Relaxed structures: Pnma Ca3SiO(110) on P42/mnm TiO2(110)

1 cell of Ca3SiO(110) on 4 of TiO2(110), with [001] along [1-10]; the film is strained by +3.0% and −2.5% in the plane and +0.1% along its normal. The learned potential PET-MAD placed the film on the substrate, for up to three pairs of terminations. DFT then relaxed up to 6 Å on each side of the interface, with the rest of the substrate held and the rest of the film rigid, and the same atoms of each slab alone.

The strained slab of Pnma Ca3SiO(110) alone (54 Ca, 18 O and 18 Si atoms), relaxed in r2SCAN+rVV10:
90
Lattice="0 6.4877 0 -11.8296 0 0 0 0 38.4" pbc="T T F"
Ca -4.052 3.938 7.142
Si -4.114 0.548 7.239
Ca -6.838 1.606 7.214
Ca -1.437 1.572 7.36
O -2.201 3.485 8.441
O -7.931 0.385 8.572
Ca -9.054 5.181 9.374
Ca -2.725 5.5 9.567
Ca -6.011 6.461 9.691
Si -0.017 0.433 9.79
Si -6.225 3.448 9.753
Ca -0.311 3.488 9.85
Ca -3.485 2.2 9.855
Ca -8.932 1.792 9.964
O -10.009 3.642 10.99
O -4.061 0.316 11.115
Ca -10.971 5.339 12.277
Ca -2.113 0.541 12.444
Si -2.05 3.645 12.419
Ca -7.998 3.831 12.359
Ca -4.793 5.028 12.387
Si -8.077 0.382 12.535
Ca -5.35 1.745 12.483
Ca -10.893 2.086 12.57
O -0.126 0.359 13.769
O -6.042 3.603 13.77
Ca -1.216 5.192 15.011
Ca -9.968 0.154 15.107
Si -4.046 0.329 15.099
Ca -7.23 2.09 15.118
Ca -4.066 3.4 15.118
Si -10.01 3.574 15.145
Ca -6.822 5.327 15.135
Ca -0.993 1.945 15.245
O -8.015 0.359 16.479
O -2.101 3.603 16.479
Ca -3.204 5.261 17.711
Ca -6.057 0.558 17.843
Ca -9.205 1.878 17.823
Si -6.021 3.63 17.811
Ca -0.13 3.801 17.832
Ca -8.801 5.119 17.839
Si -0.154 0.388 17.858
Ca -2.984 2.016 17.945
O -4.072 0.359 19.187
O -9.988 3.603 19.187
Ca -5.162 5.192 20.428
Ca -2.084 0.154 20.525
Si -7.992 0.329 20.517
Ca -11.175 2.09 20.536
Ca -8.011 3.4 20.536
Si -2.127 3.574 20.563
Ca -10.768 5.327 20.552
Ca -4.939 1.945 20.663
O -0.132 0.359 21.897
O -6.046 3.603 21.896
Ca -7.15 5.261 23.129
Ca -1.321 1.878 23.241
Si -9.967 3.63 23.229
Ca -4.076 3.801 23.25
Si -4.1 0.388 23.275
Ca -10.003 0.558 23.26
Ca -0.917 5.119 23.256
Ca -6.93 2.016 23.363
O -8.018 0.359 24.605
O -2.104 3.603 24.605
Si -0.071 0.347 25.832
Ca -9.107 5.192 25.846
Ca -6.04 0.163 25.933
Si -6.105 3.566 25.931
Ca -2.785 5.467 25.9
Ca -3.37 2.194 25.993
Ca -0.146 3.372 26.012
Ca -8.972 1.915 26.078
O -4.092 0.402 27.251
O -9.975 3.574 27.372
Ca -11.057 5.393 28.432
Si -8.154 0.305 28.536
Ca -7.857 3.729 28.527
Ca -4.64 4.99 28.503
Si -1.924 3.75 28.602
Ca -2.161 0.772 28.7
Ca -5.46 1.689 28.769
Ca -10.925 2.014 29
O -0.232 0.331 29.812
O -5.965 3.71 29.923
Ca -6.742 5.652 30.969
Si -4.063 0.164 31.097
Ca -1.32 5.562 31.147
Ca -4.143 3.24 31.229

The interface (54 Ca, 114 O, 18 Si and 48 Ti atoms), relaxed in r2SCAN+rVV10:
234
Lattice="0 6.4877 0 -11.8296 0 0 0 0 57.6" pbc="T T F"
O -11.819 6.484 6.641
O -8.862 6.484 6.641
O -5.905 6.484 6.641
O -2.947 6.484 6.641
Ti -10.333 0.003 7.702
Ti -7.375 0.003 7.702
Ti -4.418 0.003 7.702
Ti -1.461 0.003 7.702
O -10.346 2.026 7.768
O -7.389 2.026 7.768
O -4.431 2.026 7.768
O -1.474 2.026 7.768
O -10.345 4.46 7.774
O -7.387 4.46 7.774
O -4.43 4.46 7.774
O -1.473 4.46 7.774
Ti -11.826 3.245 8.096
Ti -8.869 3.245 8.096
Ti -5.911 3.245 8.096
Ti -2.954 3.245 8.096
O -8.872 0.003 9.179
O -5.915 0.003 9.179
O -2.957 0.003 9.179
O 0 0.003 9.179
O -8.872 3.242 9.893
O -5.915 3.242 9.893
O -2.957 3.242 9.893
O 0 3.242 9.893
Ti -11.818 6.487 11.031
Ti -8.861 6.487 11.031
Ti -5.903 6.487 11.031
Ti -2.946 6.487 11.031
O -10.351 1.298 11.14
O -7.394 1.298 11.14
O -4.436 1.298 11.14
O -1.479 1.298 11.14
O -10.352 5.187 11.139
O -7.394 5.187 11.139
O -4.437 5.187 11.139
O -1.48 5.187 11.139
Ti -10.351 3.243 11.251
Ti -7.394 3.243 11.251
Ti -4.437 3.243 11.251
Ti -1.479 3.243 11.251
O -8.872 3.244 12.427
O -5.915 3.244 12.427
O -2.957 3.244 12.427
O 0 3.244 12.427
O -8.872 0 13.131
O -5.915 0 13.131
O -2.957 0 13.131
O 0 0 13.131
Ti -10.351 0 14.401
Ti -7.394 0 14.401
Ti -4.436 0 14.401
Ti -1.479 0 14.401
O -10.351 1.974 14.401
O -7.394 1.974 14.401
O -4.436 1.974 14.401
O -1.479 1.974 14.401
Ti -8.872 3.244 14.401
Ti -5.915 3.244 14.401
Ti -2.957 3.244 14.401
Ti 0 3.244 14.401
O -10.351 4.514 14.401
O -7.394 4.514 14.401
O -4.436 4.514 14.401
O -1.479 4.514 14.401
O -8.872 0 15.671
O -5.915 0 15.671
O -2.957 0 15.671
O 0 0 15.671
O -8.872 3.244 16.375
O -5.915 3.244 16.375
O -2.957 3.244 16.375
O 0 3.244 16.375
Ti -8.872 0 17.645
Ti -5.915 0 17.645
Ti -2.957 0 17.645
Ti 0 0 17.645
O -10.351 1.27 17.645
O -7.394 1.27 17.645
O -4.436 1.27 17.645
O -1.479 1.27 17.645
Ti -10.351 3.244 17.645
Ti -7.394 3.244 17.645
Ti -4.436 3.244 17.645
Ti -1.479 3.244 17.645
O -10.351 5.218 17.645
O -7.394 5.218 17.645
O -4.436 5.218 17.645
O -1.479 5.218 17.645
O -8.872 3.244 18.915
O -5.915 3.244 18.915
O -2.957 3.244 18.915
O 0 3.244 18.915
O -8.872 0 19.619
O -5.915 0 19.619
O -2.957 0 19.619
O 0 0 19.619
Ti -7.424 6.484 20.765
Ti -4.389 6.474 20.766
O -10.336 1.97 20.893
O -7.391 1.96 20.909
O -4.446 1.961 20.889
O -1.487 1.969 20.911
Ti -11.795 3.242 20.865
Ti -8.845 3.244 20.941
Ti -5.897 3.233 20.924
Ti -2.937 3.232 20.86
O -10.331 4.522 20.896
O -7.389 4.533 20.925
O -4.456 4.528 20.893
O -1.486 4.52 20.907
Ti -10.43 6.487 20.911
Ti -1.393 6.477 20.94
O -11.812 6.484 22.143
O -8.875 0.019 22.204
O -5.919 0.023 22.186
O -2.998 6.471 22.17
O -3.011 3.248 22.846
O -11.762 3.251 22.838
O -8.854 3.241 22.929
O -5.904 3.221 22.931
Ti -5.94 0.017 23.949
O -1.497 1.248 24.037
Ti -2.917 6.434 23.978
Ti -8.906 6.482 23.991
Ti -1.477 3.167 24.058
Ti -4.458 3.327 24.127
Ti -10.339 3.361 24.128
O -1.504 5.21 24.243
O -4.455 5.24 24.295
O -7.399 1.221 24.355
O -10.342 5.257 24.379
O -7.387 5.259 24.353
O -4.434 1.187 24.456
Ti -7.385 3.236 24.453
O -10.288 1.22 24.557
Ti -0.102 0.048 24.679
O -0.016 3.207 25.344
O -2.888 3.197 25.395
O -8.875 3.241 25.505
O -5.839 3.191 25.515
Ca -4.24 1.845 26.744
Ca -10.274 2.011 26.858
Si -1.038 0.415 26.991
Ca -1.376 3.913 26.98
O -5.022 0.419 28.27
O -11.107 3.562 28.334
Ca -6.138 5.166 28.89
Ca -3.072 0.069 29.29
Ca -11.552 5.528 29.293
Si -3.267 3.481 29.546
Si -8.901 0.489 29.555
Ca -0.453 2.22 29.608
Ca -9.192 3.513 29.591
Ca -6 1.779 29.699
O -7.051 3.671 30.69
O -1.11 0.357 30.827
Ca -5.051 3.883 32.05
Ca -8.031 5.356 32
Ca -2.364 1.836 32.138
Ca -1.9 5.109 32.107
Ca -10.97 0.548 32.155
Ca -7.92 2.087 32.239
Si -10.938 3.682 32.235
Si -5.102 0.419 32.287
O -8.998 0.406 33.5
O -3.082 3.65 33.499
Ca -4.172 1.995 34.741
Ca -7.021 0.203 34.848
Ca -1.094 3.445 34.837
Si -7.002 3.62 34.829
Ca -10.185 5.381 34.849
Si -1.137 0.377 34.876
Ca -9.778 2.13 34.865
Ca -3.949 5.236 34.976
O -5.056 0.406 36.209
O -10.971 3.65 36.209
Ca -6.16 2.064 37.441
Si -8.977 0.433 37.542
Ca -3.086 0.605 37.562
Ca -11.757 1.922 37.569
Si -3.11 3.679 37.588
Ca -9.013 3.849 37.573
Ca -0.331 5.169 37.553
Ca -5.94 5.307 37.675
O -1.114 0.406 38.918
O -7.028 3.65 38.917
Ca -8.117 1.995 40.159
Si -10.948 3.62 40.247
Ca -10.967 0.203 40.266
Si -5.082 0.377 40.293
Ca -1.894 2.13 40.283
Ca -5.04 3.445 40.255
Ca -2.302 5.381 40.266
Ca -7.895 5.236 40.394
O -9.002 0.406 41.627
O -3.087 3.65 41.627
Ca -10.106 2.064 42.859
Si -1.093 0.433 42.959
Ca -7.032 0.605 42.98
Ca -3.873 1.922 42.987
Si -7.056 3.679 43.005
Ca -1.129 3.849 42.991
Ca -4.277 5.169 42.971
Ca -9.886 5.307 43.093
O -5.06 0.406 44.335
O -10.973 3.65 44.335
Si -8.994 0.39 45.6
Ca -0.234 1.995 45.576
Si -3.074 3.576 45.634
Ca -6.201 5.291 45.62
Ca -3.073 0.188 45.67
Ca -5.931 2.027 45.744
Ca -8.979 3.406 45.723
Ca -11.704 5.331 45.745
O -1.115 0.398 46.979
O -6.999 3.619 47.094
Si -5.173 0.356 48.235
Ca -8.125 5.389 48.198
Ca -4.885 3.764 48.251
Ca -1.678 5.038 48.281
Ca -2.448 1.764 48.43
Si -10.785 3.779 48.365
Ca -11.021 0.818 48.455
Ca -7.934 1.997 48.672
O -9.097 0.352 49.559
O -3.017 3.756 49.657
Ca -3.795 5.736 50.68
Si -1.113 0.213 50.84
Ca -10.207 5.588 50.889
Ca -1.237 3.264 50.994

The strained slab of Pnma Ca3SiO(110) alone (54 Ca, 18 O and 18 Si atoms), relaxed in r2SCAN+rVV10:
90
Lattice="0 6.4877 0 -11.8296 0 0 0 0 38.4" pbc="T T F"
Ca -1.051 3.989 7.118
Si -1.137 0.586 7.23
Ca -3.856 1.662 7.207
Ca -10.284 1.588 7.374
O -11.056 3.523 8.439
O -4.966 0.443 8.557
Ca -6.115 5.281 9.441
Ca -11.61 5.527 9.597
Ca -3.047 0 9.666
Si -3.255 3.495 9.748
Si -8.894 0.467 9.819
Ca -0.523 2.241 9.831
Ca -5.935 1.88 9.931
Ca -9.18 3.534 9.852
O -7.056 3.68 10.993
O -1.107 0.374 11.113
Ca -10.986 0.597 12.436
Ca -2.377 1.852 12.412
Si -10.95 3.709 12.438
Ca -5.057 3.889 12.378
Ca -1.886 5.143 12.445
Ca -8.08 5.301 12.353
Si -5.107 0.416 12.496
Ca -7.877 2.047 12.505
O -9.012 0.409 13.77
O -3.096 3.653 13.77
Ca -4.186 1.999 15.011
Ca -7.036 0.206 15.119
Si -1.151 0.381 15.146
Ca -9.792 2.134 15.135
Ca -1.108 3.449 15.108
Si -7.016 3.623 15.1
Ca -10.2 5.384 15.119
Ca -3.963 5.239 15.246
O -5.071 0.409 16.479
O -10.986 3.653 16.479
Ca -6.174 2.067 17.712
Si -8.991 0.437 17.812
Ca -3.101 0.608 17.833
Ca -11.771 1.925 17.839
Ca -9.027 3.853 17.843
Ca -0.346 5.172 17.824
Si -3.124 3.682 17.858
Ca -5.954 5.31 17.946
O -1.128 0.409 19.188
O -7.042 3.653 19.188
Ca -8.132 1.999 20.429
Ca -10.982 0.206 20.536
Ca -5.054 3.449 20.525
Si -10.962 3.623 20.517
Ca -2.316 5.384 20.537
Si -5.097 0.381 20.564
Ca -1.908 2.134 20.553
Ca -7.909 5.239 20.664
O -9.017 0.409 21.897
O -3.102 3.653 21.897
Ca -10.12 2.067 23.13
Si -1.107 0.437 23.23
Ca -4.292 5.172 23.241
Ca -7.046 0.608 23.25
Ca -3.888 1.925 23.257
Si -7.07 3.682 23.276
Ca -1.143 3.853 23.261
Ca -9.9 5.31 23.363
O -5.074 0.409 24.606
O -10.988 3.653 24.605
Ca -0.248 1.999 25.847
Ca -3.088 0.192 25.94
Si -9.008 0.394 25.871
Si -3.089 3.579 25.905
Ca -6.215 5.294 25.89
Ca -5.945 2.03 26.014
Ca -8.994 3.409 25.993
Ca -11.719 5.334 26.015
O -1.129 0.401 27.249
O -7.013 3.622 27.364
Si -5.188 0.359 28.505
Ca -4.899 3.768 28.522
Ca -8.14 5.393 28.468
Si -10.8 3.783 28.636
Ca -1.692 5.042 28.551
Ca -11.036 0.821 28.726
Ca -2.462 1.767 28.7
Ca -7.948 2 28.942
O -9.111 0.356 29.829
O -3.032 3.76 29.927
Ca -3.809 5.739 30.95
Si -1.128 0.217 31.11
Ca -10.222 5.591 31.16
Ca -1.251 3.268 31.264
